Relaxed structures from a DFT study of the aqueous cleavage of the Si-O bond of Si(OH)2F-OH by HF with H3O⁺; 3 further explicit waters, its parts already together

They can include metastable forms and fragments. Learned potentials proposed many of the starting structures.

The reactants' complex (2 F, 13 H, 7 O and 1 Si atoms, charge +1, singlet), relaxed in B3LYP-D4 in a continuum of water:
23
pbc="F F F"
O 2.161 0.171 1.016
Si 0.909 0.015 2.024
O 0.557 -1.497 2.505
F 1.347 0.88 3.308
O -0.498 0.581 1.441
F -2.215 -1.098 -1.681
O 1.927 -0.877 -1.485
O -0.447 2.391 -0.551
O -2.559 -0.955 0.653
O -0.223 0.387 -2.207
H 2.121 -0.234 0.114
H 1.232 -2.035 2.945
H -0.489 1.317 0.773
H -1.017 -0.214 -2.02
H 1.813 -1.843 -1.48
H -2.379 -1.061 -0.61
H 2.69 -0.71 -2.065
H -1.245 2.933 -0.672
H 0.299 3.015 -0.554
H -1.807 -0.415 1.02
H -2.498 -1.828 1.076
H 0.622 -0.119 -1.948
H -0.302 1.198 -1.602

The products' complex (2 F, 13 H, 7 O and 1 Si atoms, charge +1, singlet), relaxed in B3LYP-D4 in a continuum of water:
23
pbc="F F F"
O -1.002 -1.78 -0.974
Si 0.161 -1.247 -1.939
O 0.438 0.34 -1.932
F -0.211 -1.762 -3.407
O -0.91 -0.981 1.568
F 1.572 -1.933 -1.625
O -0.768 1.57 1.107
O -1.66 1.941 -1.348
O 1.673 1.298 0.533
O 1.787 -1.139 1.857
H -1.025 -1.519 -0.01
H -0.329 0.961 -1.807
H -1.459 -1.404 2.247
H 0.037 -1.143 1.815
H -0.975 0.606 1.349
H -1.21 1.752 0.22
H 0.262 1.545 0.901
H -2.533 1.58 -1.575
H -1.66 2.856 -1.675
H 1.856 0.446 0.996
H 1.562 1.046 -0.405
H 2.202 -1.156 2.734
H 2.192 -1.876 1.37

An intermediate (2 F, 13 H, 7 O and 1 Si atoms, charge +1, singlet), relaxed in B3LYP-D4 in a continuum of water:
23
pbc="F F F"
O -1.752 -0.232 -0.194
Si -1.71 0.908 1.032
O -1.497 0.479 2.611
F -3.385 1.003 1.133
O 0.151 0.89 0.915
F -1.599 2.461 0.554
O 1.378 -1.433 1.51
O 1.204 1.71 -1.372
O 1.524 -0.784 -2.491
O 0.11 -1.94 -0.751
H -2.641 -0.509 -0.467
H -2.317 0.345 3.109
H 0.635 0.07 1.208
H 0.657 -1.906 0.09
H 2.35 -1.437 1.526
H 0.584 2.287 -1.849
H 1.097 -1.895 2.317
H 0.565 1.207 0.057
H 2.009 2.241 -1.259
H 0.691 -1.504 -1.504
H 1.454 0.161 -2.212
H 1.15 -0.826 -3.385
H -0.66 -1.297 -0.577

An intermediate (2 F, 13 H, 7 O and 1 Si atoms, charge +1, singlet), relaxed in B3LYP-D4 in a continuum of water:
23
pbc="F F F"
O -2.669 1.741 -1.854
Si -1.788 0.777 -0.826
O -1.301 1.322 0.705
F -3.229 0.149 -0.179
O -1.282 -0.776 -1.285
F -0.304 1.385 -1.453
O 1.035 -1.66 -0.714
O 0.898 -1.832 1.922
O 2.165 0.702 -0.714
O 1.012 0.795 1.631
H -2.133 2.295 -2.439
H 0.067 1.046 1.282
H 0.089 -1.328 -0.983
H 1.612 0.845 0.822
H 0.992 -1.856 0.274
H 0.074 -2.194 2.289
H 1.63 -0.849 -0.796
H -1.936 -1.47 -1.102
H 1.619 -2.278 2.398
H 3.004 1.045 -1.059
H 1.433 1.151 -1.19
H 0.972 -0.183 1.87
H -1.961 1.173 1.401
